Relaxed structures: P4/nmm PaAs2(001) on P4/mmm FePd(001)

1 cell of PaAs2(001) on 2 of FePd(001), with [010] along [110]; the film is strained by −4.5% and −4.5% in the plane and +4.0% along its normal. The learned potential PET-MAD placed the film on the substrate, for up to three pairs of terminations. DFT then relaxed up to 6 Å on each side of the interface, with the rest of the substrate held and the rest of the film rigid, and the same atoms of each slab alone.

The interface (8 As, 8 Fe, 4 Pa and 8 Pd atoms), relaxed in r2SCAN+rVV10:
28
Lattice="2.6999 2.6999 0 -2.6999 2.6999 0 0 0 43.2" pbc="T T F"
Pd -1.35 1.35 6.838
Pd 1.35 1.35 6.838
Fe 0 0 8.699
Fe 0 2.7 8.699
Pd -1.35 1.35 10.559
Pd 1.35 1.35 10.559
Fe 0 0 12.42
Fe 0 2.7 12.42
Pd -1.35 1.35 14.281
Pd 1.35 1.35 14.281
Fe 0 0 16.142
Fe 0 2.7 16.142
Pd -1.35 1.35 18.012
Pd 1.35 1.35 17.98
Fe 0 0 19.848
Fe 0 2.7 19.848
As -1.35 4.049 21.458
Pa -1.349 1.349 22.421
As 0.001 2.698 24.748
As 0.001 5.398 24.748
Pa -1.349 4.047 27.076
As -1.347 1.35 27.878
As -1.346 4.05 30.065
Pa -1.347 1.349 30.866
As -0.003 2.693 33.196
As -0.002 5.388 33.196
Pa 1.346 1.348 35.531
As 1.347 4.049 36.392

The slab of P4/mmm FePd(001) alone (8 Fe and 8 Pd atoms), relaxed in r2SCAN+rVV10:
16
Lattice="2.6999 2.6999 0 -2.6999 2.6999 0 0 0 26.88" pbc="T T F"
Pd -1.35 1.35 6.928
Pd 1.35 1.35 6.928
Fe 0 0 8.788
Fe 0 2.7 8.788
Pd -1.35 1.35 10.649
Pd 1.35 1.35 10.649
Fe 0 0 12.51
Fe 0 2.7 12.51
Pd -1.35 1.35 14.37
Pd 1.35 1.35 14.37
Fe 0 0 16.239
Fe 0 2.7 16.239
Pd -1.35 1.35 18.114
Pd 1.35 1.35 18.114
Fe 0 0 19.952
Fe 0 2.7 19.952

The strained slab of P4/nmm PaAs2(001) alone (8 As and 4 Pa atoms), relaxed in r2SCAN+rVV10:
12
Lattice="2.6999 2.6999 0 -2.6999 2.6999 0 0 0 28" pbc="T T F"
As -1.347 4.05 6.571
Pa -1.347 1.35 7.445
As -2.696 2.702 9.76
As 0.005 2.702 9.761
Pa -1.345 4.051 12.104
As -1.342 1.353 12.906
As -1.341 4.053 15.093
Pa -1.343 1.352 15.895
As 0.001 2.696 18.224
As 0.002 5.392 18.224
Pa 1.35 1.351 20.559
As -1.349 1.352 21.42
